Relaxed point defects in Al2Ge3Mg3P8 (P-4)

Each is one defect in a periodic cell, named by the atoms that it adds and removes. Nearby atoms may have rearranged, and its site needn't be the most stable one. Unless it was free, the lattice is the bulk crystal's, which may come from another functional.

Mg in place of one P atom (Al8Ge12Mg13P31, charge +3), loosely relaxed in r2SCAN:
64
Lattice="-11.3453 0 0 0 -11.3453 0 -5.6726 -5.6726 10.7579" pbc="T T T"
Al -5.628 -11.347 0.032
Al -5.604 -5.683 0.024
Al -8.466 -2.85 0.009
Al -2.794 -2.847 0.032
P -9.722 -10.065 1.23
P -4.085 -10.002 1.306
P -7.072 -7.106 1.25
P -9.753 -4.42 1.347
P -4.123 -4.319 1.325
P -7.166 -1.36 1.289
P -1.48 -1.362 1.313
P -1.444 -6.944 1.357
Mg -11.674 -9.032 2.246
Ge -8.457 -11.373 2.69
Ge -2.837 -11.393 2.701
Mg -5.612 -8.572 2.68
Ge -8.363 -5.895 2.731
Ge -2.908 -5.677 2.747
Mg -5.693 -2.866 2.664
Mg -11.263 -2.772 2.663
Mg -11.014 -5.983 3.008
P -4.284 -12.638 4.025
P -7.119 -10.054 4.031
P -7.104 -4.462 4.037
P -9.866 -12.608 4.06
P -12.815 -10.115 4.103
P -4.25 -6.972 4.084
P -12.739 -4.415 4.092
Mg -8.547 -8.319 5.164
Mg -14.18 -14.076 5.437
Ge -5.707 -11.359 5.387
Ge -11.28 -11.323 5.396
Mg -2.889 -8.545 5.412
Ge -5.651 -5.659 5.418
Mg -8.499 -2.881 5.365
Ge -11.618 -5.547 5.811
P -10.035 -9.756 6.627
P -6.96 -12.814 6.725
P -4.426 -9.959 6.733
P -6.973 -7.082 6.698
P -4.352 -4.233 6.732
P -12.539 -12.749 6.754
P -10.045 -4.262 6.799
P -12.696 -7.198 6.868
Mg -8.488 -11.268 7.995
Ge -5.707 -8.54 8.037
Ge -5.642 -14.175 8.073
Mg -14.152 -11.34 8.095
Ge -11.302 -14.128 8.154
Ge -11.292 -8.536 8.18
Mg -8.462 -5.696 8.18
Mg -14.227 -5.617 8.208
P -15.625 -12.881 9.45
P -15.661 -7.271 9.446
P -12.623 -15.497 9.476
P -6.95 -15.496 9.5
P -9.892 -12.818 9.462
P -12.658 -9.876 9.505
P -7.025 -9.83 9.458
P -9.96 -7.201 9.523
Al -14.128 -14.182 10.735
Al -16.953 -11.318 10.651
Al -16.963 -5.74 10.733
Al -8.461 -14.197 10.754

Mg in place of one P atom (Al8Ge12Mg13P31, charge +5), relaxed in r2SCAN:
64
Lattice="-11.3453 0 0 0 -11.3453 0 -5.6726 -5.6726 10.7579" pbc="T T T"
Al -5.643 -11.35 0.057
Al -2.809 -2.837 0.056
P -7.034 -7.128 1.17
P -9.734 -10.027 1.271
P -4.085 -10.015 1.311
P -1.467 -6.928 1.337
P -9.804 -4.371 1.255
P -7.18 -1.356 1.325
P -1.481 -1.348 1.308
P -4.15 -4.287 1.367
Mg -11.77 -9.079 2.21
Ge -8.074 -5.532 2.314
Ge -2.853 -11.414 2.708
Ge -8.468 -11.348 2.703
Mg -5.586 -8.564 2.673
Ge -2.913 -5.657 2.746
Mg -5.735 -2.856 2.721
Mg -11.27 -2.695 2.69
Mg -11.082 -5.867 2.833
P -4.262 -12.68 4.042
P -7.034 -10.098 4.004
P -9.878 -12.564 4.074
P -12.852 -10.133 4.115
P -4.244 -6.973 4.063
P -7.226 -4.518 4.111
P -12.691 -4.425 4.095
Mg -8.572 -14.163 5.4
Ge -5.662 -11.394 5.395
Ge -11.332 -11.342 5.411
Mg -2.921 -8.56 5.4
Ge -5.635 -5.713 5.408
Mg -14.172 -14.098 5.454
Mg -8.324 -8.674 5.497
Ge -11.698 -5.439 5.934
P -6.948 -12.831 6.712
P -10.089 -9.852 6.701
P -4.368 -4.261 6.702
P -12.559 -12.777 6.774
P -4.429 -9.952 6.75
P -12.633 -7.24 6.785
P -6.964 -7.062 6.756
P -10.036 -4.24 6.859
Mg -8.487 -11.333 8.019
Ge -5.648 -14.2 8.054
Mg -14.143 -11.33 8.084
Ge -5.7 -8.54 8.064
Ge -11.32 -14.13 8.188
Ge -11.269 -8.528 8.2
Mg -14.211 -5.654 8.159
Mg -8.465 -5.69 8.241
P -15.625 -12.89 9.403
P -15.667 -7.251 9.446
P -12.649 -15.519 9.487
P -6.928 -15.489 9.523
P -9.889 -12.842 9.48
P -12.651 -9.86 9.502
P -7.058 -9.816 9.451
P -9.972 -7.193 9.548
Al -5.654 -11.358 10.544
Al -14.175 -14.206 10.692
Al -11.21 -11.318 10.732
Al -14.093 -8.447 10.706
Al -8.472 -14.222 10.754
Al -16.947 -5.726 10.753

Mg in place of one P atom (Al8Ge12Mg13P31, charge -1), loosely relaxed in r2SCAN:
64
Lattice="-11.3453 0 0 0 -11.3453 0 -5.6726 -5.6726 10.7579" pbc="T T T"
Al -8.475 -8.465 0.034
Al -2.803 -8.51 0.01
Al -5.6 -5.685 0.012
P -9.787 -10.103 1.153
P -4.142 -9.996 1.311
P -7.077 -7.023 1.262
P -1.435 -7.044 1.341
P -9.801 -4.415 1.335
P -4.1 -4.331 1.296
P -7.199 -1.374 1.253
P -1.523 -1.371 1.31
Mg -5.614 -2.811 2.609
Ge -8.503 -11.356 2.652
Ge -2.85 -11.37 2.693
Mg -11.237 -8.802 2.672
Mg -5.686 -8.546 2.709
Ge -2.821 -5.687 2.711
Mg -11.335 -2.851 2.682
Ge -8.289 -5.829 2.856
Mg -10.85 -6.085 3.094
P -9.908 -12.623 4.036
P -4.249 -12.629 4.043
P -12.824 -10.088 4.044
P -6.959 -4.307 4.048
P -7.276 -9.974 4.066
P -4.232 -6.955 4.055
P -12.673 -4.525 4.112
Mg -9.059 -8.054 4.84
Ge -5.746 -11.316 5.326
Ge -11.323 -11.305 5.384
Mg -14.158 -8.476 5.428
Ge -5.633 -5.63 5.406
Mg -8.509 -2.882 5.391
Mg -14.11 -2.847 5.372
Ge -11.218 -5.903 5.676
P -7.071 -7.103 6.542
P -10.061 -9.727 6.614
P -6.958 -12.774 6.719
P -12.581 -12.747 6.743
P -4.441 -9.92 6.679
P -10.087 -4.199 6.817
P -4.333 -4.227 6.776
P -12.757 -7.095 6.954
Mg -8.544 -11.264 7.974
Ge -5.776 -8.514 7.958
Ge -5.663 -14.17 8.074
Ge -11.293 -14.117 8.146
Mg -14.196 -11.331 8.07
Ge -11.391 -8.532 8.136
Mg -8.495 -5.679 8.084
Mg -14.234 -5.616 8.29
P -7.06 -9.836 9.415
P -15.755 -7.265 9.429
P -7.009 -15.511 9.465
P -12.652 -15.433 9.509
P -15.655 -12.859 9.462
P -9.904 -12.803 9.469
P -12.695 -9.883 9.513
P -9.994 -7.199 9.48
Al -5.662 -11.323 10.693
Al -14.234 -8.551 10.748
Al -8.496 -8.517 10.747
Al -5.695 -5.739 10.72
Al -11.335 -17.011 10.756

Mg in place of one P atom (Al8Ge12Mg13P31, charge +2, atomic moments summing to 0.5 μB), loosely relaxed in r2SCAN:
64
Lattice="-11.3453 0 0 0 -11.3453 0 -5.6726 -5.6726 10.7579" pbc="T T T"
Al -5.629 -11.348 0.016
Al -5.576 -5.683 0.007
Al -8.477 -2.854 0.017
Al -2.802 -2.84 0.03
P -9.727 -10.055 1.238
P -7.038 -7.11 1.217
P -4.091 -9.998 1.302
P -4.118 -4.313 1.327
P -7.166 -1.357 1.288
P -1.49 -1.361 1.327
P -1.439 -6.942 1.367
P -9.748 -4.428 1.357
Mg -11.664 -9.014 2.279
Ge -8.457 -11.368 2.693
Ge -2.853 -11.391 2.707
Mg -5.614 -8.57 2.688
Ge -8.339 -5.948 2.718
Mg -5.693 -2.866 2.667
Mg -11.294 -2.802 2.691
Ge -2.882 -5.644 2.764
Mg -11.001 -5.968 3.022
P -4.29 -12.636 4.044
P -7.149 -10.027 4.05
P -7.103 -4.473 4.022
P -9.869 -12.611 4.057
P -12.826 -10.117 4.108
P -4.235 -6.972 4.079
P -12.742 -4.419 4.122
Mg -8.614 -8.244 5.142
Mg -14.165 -14.106 5.429
Ge -11.283 -11.325 5.4
Ge -5.715 -11.34 5.387
Mg -14.201 -8.517 5.447
Ge -5.648 -5.662 5.409
Mg -8.505 -2.904 5.37
Ge -11.415 -5.762 5.671
P -10.042 -9.745 6.621
P -6.966 -12.809 6.714
P -4.428 -9.943 6.735
P -6.981 -7.077 6.695
P -4.366 -4.229 6.741
P -12.547 -12.747 6.758
P -10.052 -4.271 6.781
P -12.732 -7.152 6.925
Mg -8.496 -11.261 7.98
Ge -5.716 -8.53 8.044
Ge -11.288 -14.156 8.123
Ge -5.653 -14.169 8.077
Mg -14.152 -11.332 8.096
Ge -11.338 -8.529 8.158
Mg -8.476 -5.675 8.17
Mg -14.232 -5.613 8.217
P -9.885 -12.82 9.442
P -12.624 -15.493 9.471
P -6.954 -15.497 9.509
P -15.625 -12.877 9.452
P -12.658 -9.878 9.519
P -7.032 -9.833 9.458
P -15.676 -7.262 9.463
P -9.969 -7.209 9.508
Al -14.118 -14.183 10.731
Al -16.952 -11.316 10.66
Al -8.458 -14.183 10.756
Al -16.974 -5.739 10.75

Al in place of one P atom (Al9Ge12Mg12P31, charge -2), relaxed in r2SCAN:
64
Lattice="-11.3453 0 0 0 -11.3453 0 -5.6726 -5.6726 10.7579" pbc="T T T"
Al -8.49 -8.467 0.01
Al -2.847 -8.509 0.009
Al -11.312 -5.636 0.022
Al -8.506 -2.801 0.013
P -9.82 -10.01 1.231
P -7.138 -6.969 1.226
P -4.149 -9.995 1.326
P -1.528 -6.998 1.253
P -9.784 -4.283 1.288
P -4.128 -4.302 1.251
P -7.167 -1.319 1.285
P -1.501 -1.344 1.284
Mg -11.412 -8.604 2.583
Mg -5.63 -2.824 2.618
Ge -2.84 -11.391 2.691
Ge -8.515 -11.326 2.664
Mg -5.698 -8.47 2.655
Ge -8.477 -5.69 2.668
Ge -2.824 -5.64 2.665
Mg -11.344 -2.859 2.673
P -4.208 -12.695 4.033
P -9.911 -12.616 4.036
P -12.805 -10.093 4.024
P -7.088 -10.079 4.023
Al -9.882 -7.085 4.025
P -4.235 -6.928 4.017
P -12.811 -4.373 4.044
P -7.049 -4.34 3.978
Ge -5.659 -11.386 5.339
Ge -5.699 -5.656 5.349
Ge -11.363 -11.35 5.392
Mg -14.168 -8.488 5.373
Ge -11.348 -5.736 5.37
Mg -14.186 -2.873 5.418
Mg -8.522 -2.883 5.374
Mg -8.481 -8.69 5.49
P -12.659 -12.759 6.745
P -6.961 -12.791 6.715
P -4.415 -9.905 6.673
P -6.982 -7.115 6.685
P -10.153 -4.202 6.719
P -10.105 -9.986 6.826
P -12.685 -7.085 6.787
P -4.417 -4.26 6.756
Mg -8.559 -5.654 8.005
Ge -5.692 -14.182 8.09
Ge -11.335 -14.132 8.092
Mg -8.468 -11.368 8.14
Mg -14.208 -11.297 8.095
Ge -11.377 -8.485 8.085
Ge -5.648 -8.466 8.05
Mg -14.188 -5.646 8.162
P -6.991 -9.805 9.445
P -12.681 -15.455 9.477
P -7.055 -15.516 9.454
P -15.676 -12.851 9.467
P -9.973 -12.858 9.483
P -12.702 -9.801 9.477
P -15.661 -7.177 9.488
P -9.991 -7.173 9.452
Al -11.308 -11.323 10.724
Al -8.482 -8.493 10.73
Al -5.669 -5.676 10.733
Al -11.329 -16.989 10.753

Al in place of one P atom (Al9Ge12Mg12P31, charge -1, atomic moments summing to 0.3 μB), relaxed in r2SCAN:
64
Lattice="-11.3453 0 0 0 -11.3453 0 -5.6726 -5.6726 10.7579" pbc="T T T"
Al -5.657 -11.321 -0.001
Al -2.817 -8.506 0.025
Al -11.321 -5.644 0.008
P -9.799 -10.032 1.22
P -7.144 -6.967 1.217
P -4.14 -9.991 1.318
P -1.485 -7.011 1.309
P -9.803 -4.278 1.26
P -4.125 -4.31 1.261
P -7.179 -1.342 1.267
P -1.512 -1.344 1.29
Mg -11.377 -8.678 2.607
Mg -5.69 -8.467 2.635
Ge -8.475 -5.659 2.625
Mg -5.643 -2.831 2.624
Ge -8.508 -11.355 2.655
Ge -2.84 -11.373 2.692
Ge -2.824 -5.645 2.678
Mg -11.343 -2.853 2.667
P -4.224 -12.669 4.036
P -9.915 -12.615 4.035
P -7.07 -10.098 3.99
P -4.241 -6.934 4.016
P -12.821 -4.352 4.047
P -7.069 -4.35 3.989
P -12.812 -10.094 4.056
Al -9.878 -7.011 4.05
Ge -5.66 -11.375 5.346
Ge -5.696 -5.658 5.347
Mg -14.195 -14.195 5.426
Ge -11.36 -11.359 5.402
Mg -14.179 -8.478 5.387
Ge -11.382 -5.663 5.407
Mg -8.517 -2.864 5.37
Mg -8.477 -8.729 5.451
P -6.957 -12.778 6.71
P -4.41 -9.91 6.694
P -6.99 -7.115 6.679
P -4.425 -4.252 6.744
P -10.119 -4.195 6.738
P -12.634 -12.776 6.76
P -10.108 -9.973 6.815
P -12.686 -7.072 6.786
Ge -5.683 -8.494 8.048
Mg -8.54 -5.653 8.047
Ge -5.688 -14.174 8.083
Ge -11.324 -14.149 8.118
Mg -8.485 -11.37 8.13
Mg -14.191 -11.313 8.099
Ge -11.375 -8.476 8.083
Mg -14.201 -5.639 8.146
P -15.687 -7.186 9.443
P -12.684 -15.471 9.478
P -7.037 -15.504 9.458
P -15.674 -12.853 9.46
P -9.961 -12.86 9.496
P -12.695 -9.802 9.463
P -7.015 -9.816 9.45
P -9.993 -7.173 9.457
Al -11.309 -11.318 10.721
Al -14.191 -8.483 10.733
Al -8.494 -8.492 10.737
Al -5.678 -5.688 10.727
Al -14.16 -14.144 10.754

Ge in place of one Al atom (Al7Ge13Mg12P32, charge -1), relaxed in r2SCAN:
64
Lattice="-11.3453 0 0 0 -11.3453 0 -5.6726 -5.6726 10.7579" pbc="T T T"
Al -2.821 -8.529 0.001
Al -8.458 -8.439 0.014
Al -5.617 -5.692 0.01
Al -2.88 -2.841 0.011
Ge -11.219 -11.403 0.142
P -4.172 -9.994 1.281
P -7.135 -6.991 1.297
P -1.533 -7.001 1.274
P -9.833 -4.313 1.268
P -4.161 -4.331 1.291
P -7.234 -1.318 1.253
P -9.722 -9.788 1.407
P -1.626 -1.417 1.353
Ge -8.509 -5.675 2.646
Mg -5.696 -2.826 2.599
Ge -2.892 -11.372 2.672
Ge -8.487 -11.284 2.685
Mg -11.395 -8.47 2.683
Mg -5.672 -8.521 2.686
Ge -2.837 -5.663 2.683
Mg -11.358 -2.843 2.668
P -4.243 -12.678 3.994
P -9.921 -12.59 4.001
P -12.826 -10.065 4.015
P -9.894 -6.971 3.996
P -4.239 -6.947 4.042
P -12.751 -4.42 4.045
P -7.126 -4.374 4.006
P -7.056 -10.109 4.072
Mg -8.492 -8.525 5.343
Mg -8.538 -14.172 5.37
Ge -5.655 -11.438 5.413
Ge -11.363 -11.327 5.357
Mg -2.869 -8.523 5.421
Ge -11.307 -5.707 5.392
Ge -5.688 -5.656 5.358
Mg -14.161 -2.844 5.353
P -12.626 -12.762 6.716
P -4.425 -9.95 6.727
P -10.072 -9.903 6.706
P -12.63 -7.116 6.729
P -6.961 -7.095 6.702
P -10.055 -4.236 6.739
P -4.41 -4.219 6.704
P -6.99 -12.828 6.772
Ge -5.67 -8.51 8.039
Mg -14.171 -5.644 8.048
Ge -11.331 -14.164 8.063
Ge -5.68 -14.209 8.119
Mg -14.181 -11.331 8.107
Mg -8.511 -11.335 8.094
Ge -11.354 -8.515 8.079
Mg -8.487 -5.674 8.122
P -15.613 -7.235 9.339
P -12.704 -15.468 9.442
P -6.985 -15.548 9.519
P -15.669 -12.854 9.472
P -9.972 -12.88 9.457
P -12.659 -9.852 9.48
P -7.035 -9.792 9.454
P -10.014 -7.187 9.459
Al -11.365 -17.003 10.736
Al -5.685 -11.328 10.735
Al -14.181 -8.521 10.711

Al in place of one Mg atom (Al17Ge24Mg23P64, charge +1), relaxed in r2SCAN:
128
Lattice="0 11.3453 -10.7579 11.3453 0 -10.7579 -11.3453 0 -10.7579" pbc="T T T"
P 1.444 10.069 -28.254
Mg -2.836 8.508 -26.866
P -1.236 9.956 -25.553
P 1.273 7.111 -25.55
P 4.387 9.914 -25.541
Ge 0 2.836 -24.2
Mg -2.843 5.664 -24.177
Mg 2.835 5.672 -24.184
Ge 0.005 8.516 -24.193
Ge 5.675 8.508 -24.185
Mg -8.507 11.344 -24.184
Mg 8.513 11.333 -24.171
Mg 2.847 11.334 -24.148
P 1.344 4.155 -22.819
P -1.358 7.201 -22.821
P 4.321 7.187 -22.811
P -4.317 9.817 -22.822
P 1.351 9.817 -22.793
P 7.022 9.824 -22.803
Al -5.677 5.68 -21.502
Al -0.01 5.67 -21.533
Al -8.514 8.528 -21.5
Al -2.837 8.509 -21.515
Al 2.841 8.49 -21.5
Al 8.509 8.508 -21.511
Al 0.003 11.338 -21.502
Al 5.671 11.328 -21.498
P 1.508 1.358 -20.253
P 4.164 4.313 -20.252
P -1.531 4.324 -20.242
P -4.148 7.025 -20.217
P 1.515 6.984 -20.209
P 7.191 7.017 -20.227
P -7.189 10.033 -20.207
P -1.526 9.992 -20.216
P 4.142 9.988 -20.211
P 9.826 9.998 -20.226
Ge 2.802 0.03 -18.85
Mg -0.011 2.828 -18.883
Ge 2.871 5.644 -18.851
Mg -5.68 8.513 -18.855
Mg 0.008 8.504 -18.856
Mg 5.685 8.514 -18.856
Ge -2.833 5.666 -18.839
Ge 8.51 11.343 -18.841
P -1.431 1.292 -17.492
P 4.18 1.356 -17.45
P 1.492 4.317 -17.451
P -4.234 4.398 -17.481
P 7.103 4.381 -17.492
P -1.394 6.914 -17.484
P 4.228 6.949 -17.496
P 9.903 6.95 -17.474
P -7.1 6.951 -17.485
P -4.279 10.106 -17.485
P 1.427 10.068 -17.486
P 7.115 10.068 -17.474
Ge 0.028 0.024 -16.178
Ge 5.644 5.649 -16.178
Mg -2.837 8.509 -16.156
Ge 5.653 0.023 -16.098
Mg -2.843 2.833 -16.128
Al 2.836 2.836 -16.136
Mg 8.515 2.839 -16.127
Ge -5.672 5.673 -16.136
Ge 0.02 5.65 -16.098
Mg -8.505 8.501 -16.137
Mg 2.832 8.516 -16.138
P -4.398 1.428 -14.787
P 6.945 1.441 -14.777
P 1.357 1.493 -14.821
P -6.947 4.241 -14.794
P -1.272 4.231 -14.779
P 4.317 4.179 -14.822
P 10.07 4.245 -14.788
P -4.397 7.114 -14.796
P 1.287 7.103 -14.782
P 6.909 7.062 -14.794
P -1.275 9.904 -14.797
P 4.4 9.906 -14.794
Mg -2.83 0.007 -13.42
Ge -5.675 2.837 -13.442
Ge 5.642 2.801 -13.421
Ge 0.029 2.871 -13.422
Mg -2.84 5.683 -13.413
Mg 2.826 5.682 -13.389
Ge -0.003 8.509 -13.428
Ge 5.665 8.501 -13.435
P -7.019 1.518 -12.061
P -1.316 1.517 -12.067
P 9.986 1.529 -12.061
P -4.315 4.143 -12.062
P 6.986 4.156 -12.067
P 1.35 9.83 -12.054
P 4.31 1.509 -12.02
P 1.36 4.163 -12.02
P -1.349 7.193 -12.046
P 4.32 7.201 -12.035
Al -5.666 0.001 -10.776
Al -8.51 2.836 -10.784
Al -2.818 2.842 -10.77
Al 8.488 2.829 -10.77
Al -5.658 5.671 -10.775
Al 2.835 2.836 -10.726
Al 0 5.688 -10.74
P -4.144 1.347 -9.485
P 1.516 1.341 -9.456
P 7.186 1.345 -9.462
P -1.514 4.325 -9.461
P 4.155 4.33 -9.456
P 1.53 7.027 -9.455
Ge -2.84 0.008 -8.082
Ge 2.836 0.001 -8.071
Mg -5.661 2.844 -8.125
Mg 0.001 2.834 -8.088
Mg 5.673 2.837 -8.089
Ge -2.837 5.675 -8.084
Ge 2.837 5.673 -8.071
Mg -0.011 8.502 -8.098
P -1.439 1.275 -6.722
P 4.241 1.277 -6.723
P 1.431 4.397 -6.723
Ge -0.001 0 -5.377
Ge 5.672 0 -5.378
Mg 2.836 2.836 -5.376
Ge 0.001 5.673 -5.378
P 1.274 1.431 -4.034
Al -0.016 0 -0.017

Ge in place of one Al atom (Al15Ge25Mg24P64, charge +1), relaxed in r2SCAN:
128
Lattice="0 11.3453 -10.7579 11.3453 0 -10.7579 -11.3453 0 -10.7579" pbc="T T T"
P 1.426 10.094 -28.266
Mg 2.834 8.525 -26.903
P -1.273 9.912 -25.551
P 1.276 7.112 -25.549
P 4.397 9.914 -25.542
Mg -2.841 5.673 -24.173
Ge -5.672 8.507 -24.19
Ge -0.001 8.512 -24.19
Ge 5.678 8.509 -24.193
Mg 8.506 11.343 -24.168
P 1.383 4.15 -22.826
P -1.346 7.188 -22.809
P 4.321 7.197 -22.805
P -4.326 9.83 -22.809
P 1.347 9.819 -22.804
P 7.019 9.822 -22.802
Al -0.01 5.675 -21.493
Al -2.836 8.509 -21.51
Al 2.838 8.514 -21.513
Al -5.663 11.34 -21.493
P 1.523 1.382 -20.202
P -1.526 4.325 -20.226
P 4.149 4.29 -20.201
P -4.151 7.016 -20.229
P 1.522 7.013 -20.232
P 7.187 7.013 -20.227
P -7.195 10.004 -20.23
P -1.522 10 -20.228
P 4.153 9.995 -20.225
P 9.831 10.003 -20.226
Mg -5.67 8.505 -18.858
Mg -0.001 8.513 -18.859
Mg 5.674 8.512 -18.86
Mg -0.027 2.869 -18.824
Ge -2.838 5.679 -18.834
Ge 2.798 5.663 -18.826
Ge -2.833 11.341 -18.833
P -1.437 1.281 -17.483
P 4.25 1.283 -17.457
P -4.241 4.393 -17.489
P 1.424 4.39 -17.457
P 7.111 4.393 -17.484
P 4.247 6.924 -17.51
P 9.912 6.95 -17.484
P -7.112 6.956 -17.49
P -1.427 6.954 -17.486
P -4.243 10.064 -17.486
P 1.44 10.064 -17.49
P 7.106 10.07 -17.484
Ge -5.667 5.687 -16.15
Ge -0.005 11.333 -16.15
Ge -0.002 0.01 -16.131
Mg -2.85 2.834 -16.12
Mg 2.837 2.836 -16.109
Mg 8.524 2.839 -16.12
Ge -11.338 5.676 -16.143
Ge -0.013 5.678 -16.119
Ge 5.675 5.664 -16.132
Mg -2.835 8.509 -16.132
Mg 2.84 8.493 -16.146
Mg 8.509 8.509 -16.135
Ge -5.658 11.34 -16.12
Ge 5.665 11.344 -16.142
P -4.423 1.426 -14.764
P 1.273 1.431 -14.778
P 6.954 1.439 -14.78
P -6.953 4.248 -14.812
P -1.279 4.233 -14.781
P 4.402 4.243 -14.78
P 10.097 4.248 -14.765
P -4.392 7.101 -14.785
P 1.278 7.104 -14.783
P 6.946 7.106 -14.792
P -1.278 9.917 -14.785
P 4.398 9.906 -14.793
Mg -2.831 -0.001 -13.415
Mg 2.837 -0.001 -13.405
Ge 0.001 2.837 -13.423
Ge 5.672 2.836 -13.424
Ge -5.682 2.873 -13.442
Mg -8.479 5.7 -13.447
Mg -2.832 5.674 -13.41
Mg 2.838 5.672 -13.405
Ge -0.005 8.509 -13.435
Mg 2.807 11.316 -13.447
P -7.055 1.522 -12.068
P -1.353 1.52 -12.049
P 4.322 1.522 -12.046
P 10.002 1.523 -12.041
P -4.329 4.15 -12.041
P 1.351 4.151 -12.046
P 7.025 4.153 -12.05
P -1.347 7.195 -12.045
P 4.326 7.199 -12.046
P 1.351 9.821 -12.046
Al 0 0.002 -10.759
Al 5.669 0.001 -10.758
Ge -8.508 2.835 -10.755
Al -2.83 2.833 -10.756
Al 2.836 2.836 -10.755
Al 8.503 2.839 -10.756
Al -5.671 5.68 -10.779
Al 0.002 5.671 -10.758
Al 5.672 5.67 -10.759
Al -2.836 8.509 -10.758
Al 2.834 8.503 -10.755
Al -0.002 11.337 -10.778
P -4.146 1.345 -9.469
P 1.52 1.347 -9.472
P 7.198 1.343 -9.471
P -1.526 4.328 -9.469
P 4.153 4.325 -9.47
P 1.52 7.021 -9.468
Ge -8.47 0.01 -8.066
Ge 2.834 0.001 -8.089
Ge 8.509 0.001 -8.082
Mg -5.643 2.803 -8.067
Mg 0.002 2.837 -8.108
Mg 5.673 2.836 -8.108
Ge -2.836 5.674 -8.082
Ge 2.839 5.674 -8.089
Mg 0.001 8.506 -8.102
P -1.43 1.281 -6.73
P 4.242 1.274 -6.736
P 1.431 4.401 -6.736
Mg 2.836 2.837 -5.399
P 1.282 1.424 -4.053
Ge 0.009 2.799 -2.684

Mg in place of one Al atom (Al15Ge24Mg25P64, charge -1), relaxed in r2SCAN:
128
Lattice="0 11.3453 -10.7579 11.3453 0 -10.7579 -11.3453 0 -10.7579" pbc="T T T"
P 1.444 10.083 -28.264
Mg 2.836 8.524 -26.906
P 1.283 7.115 -25.557
P -1.273 9.915 -25.556
P 4.404 9.911 -25.551
Ge -0.032 2.866 -24.194
Mg -2.839 5.674 -24.175
Mg 2.825 5.668 -24.173
Ge -5.674 8.509 -24.19
Ge 0 8.509 -24.197
Ge 5.671 8.51 -24.188
Mg -8.526 11.342 -24.158
Mg 2.837 11.344 -24.183
P 1.354 4.149 -22.801
P -1.348 7.196 -22.806
P 4.316 7.192 -22.814
P -4.319 9.828 -22.81
P 1.35 9.825 -22.809
P 7.023 9.815 -22.807
Al 2.859 2.856 -21.484
Al 0.002 5.664 -21.516
Al -2.838 8.509 -21.515
Al 2.837 8.508 -21.514
Al 8.484 8.49 -21.484
Al -5.683 11.343 -21.52
P 1.605 1.415 -20.17
P -1.529 4.325 -20.228
P 4.176 4.353 -20.224
P -4.156 7.024 -20.223
P 1.517 7.024 -20.225
P 7.168 6.993 -20.225
P 9.738 9.932 -20.169
P -7.198 9.995 -20.235
P -1.521 9.999 -20.225
P 4.15 10 -20.228
Mg 0.005 2.822 -18.873
Mg -5.677 8.52 -18.862
Mg -0.001 8.509 -18.85
Mg 5.67 8.506 -18.856
Ge -2.836 5.674 -18.844
Ge 2.836 5.675 -18.84
Ge 8.48 11.314 -18.838
P -1.445 1.265 -17.505
P 4.273 1.273 -17.467
P -4.242 4.395 -17.49
P 1.423 4.389 -17.5
P 7.112 4.392 -17.478
P -1.434 6.944 -17.485
P -7.105 6.953 -17.489
P 4.233 6.954 -17.477
P 9.923 6.959 -17.5
P -4.233 10.061 -17.478
P 1.432 10.07 -17.479
P 7.072 10.073 -17.466
Ge 0 0.001 -16.159
Mg 2.836 2.831 -16.153
Mg 8.509 8.514 -16.152
Mg -2.838 2.823 -16.148
Mg 8.514 2.835 -16.114
Ge -5.673 5.674 -16.139
Ge 0.003 5.659 -16.149
Ge 5.673 5.673 -16.137
Ge 11.342 5.688 -16.149
Mg -2.824 8.508 -16.124
Mg 2.831 8.512 -16.114
Ge 5.659 11.343 -16.127
P -4.405 1.436 -14.791
P 1.273 1.432 -14.797
P 6.957 1.42 -14.773
P -6.948 4.242 -14.789
P -1.283 4.232 -14.8
P 4.396 4.234 -14.796
P 10.076 4.273 -14.81
P -4.397 7.105 -14.788
P 1.27 7.073 -14.809
P 6.951 7.112 -14.794
P -1.262 9.9 -14.774
P 4.39 9.925 -14.774
Mg -2.837 0.001 -13.425
Mg 8.527 0.002 -13.401
Ge -5.674 2.838 -13.43
Ge 0 2.838 -13.439
Ge 5.674 2.836 -13.433
Mg -2.826 5.677 -13.415
Mg 2.84 5.67 -13.417
Ge 0.031 8.48 -13.436
P -1.351 1.522 -12.052
P 4.319 1.518 -12.053
P 9.928 1.607 -12.11
P -4.318 4.155 -12.055
P 6.997 4.176 -12.051
P 4.347 7.169 -12.05
P 1.416 9.74 -12.11
P -7.025 1.532 -12.049
P 1.347 4.151 -12.047
P -1.356 7.197 -12.043
Al -0.001 0.001 -10.76
Al 5.681 0.002 -10.762
Al -2.838 2.838 -10.757
Al 2.838 2.837 -10.757
Al 8.491 2.859 -10.788
Al -5.674 5.673 -10.766
Al -0.004 5.682 -10.758
Al 5.672 5.672 -10.756
Al 2.852 8.487 -10.788
P -4.152 1.344 -9.473
P 1.52 1.347 -9.467
P 7.196 1.35 -9.477
P -1.518 4.322 -9.466
P 4.154 4.321 -9.464
P 1.527 7.021 -9.471
Ge -8.481 0.035 -8.081
Ge -2.838 0.001 -8.077
Ge 2.837 0.001 -8.076
Mg -5.67 2.84 -8.099
Mg 0.001 2.837 -8.092
Mg 5.677 2.826 -8.104
Ge -2.836 5.674 -8.081
Ge 2.836 5.674 -8.087
Mg -0.005 8.526 -8.117
P -1.433 1.276 -6.721
P 4.232 1.286 -6.719
P 1.435 4.403 -6.727
Ge -5.659 0.004 -5.369
Ge -0.001 0 -5.361
Mg 2.823 2.837 -5.366
P 1.262 1.445 -4.015
Mg -0.001 0 -0.002
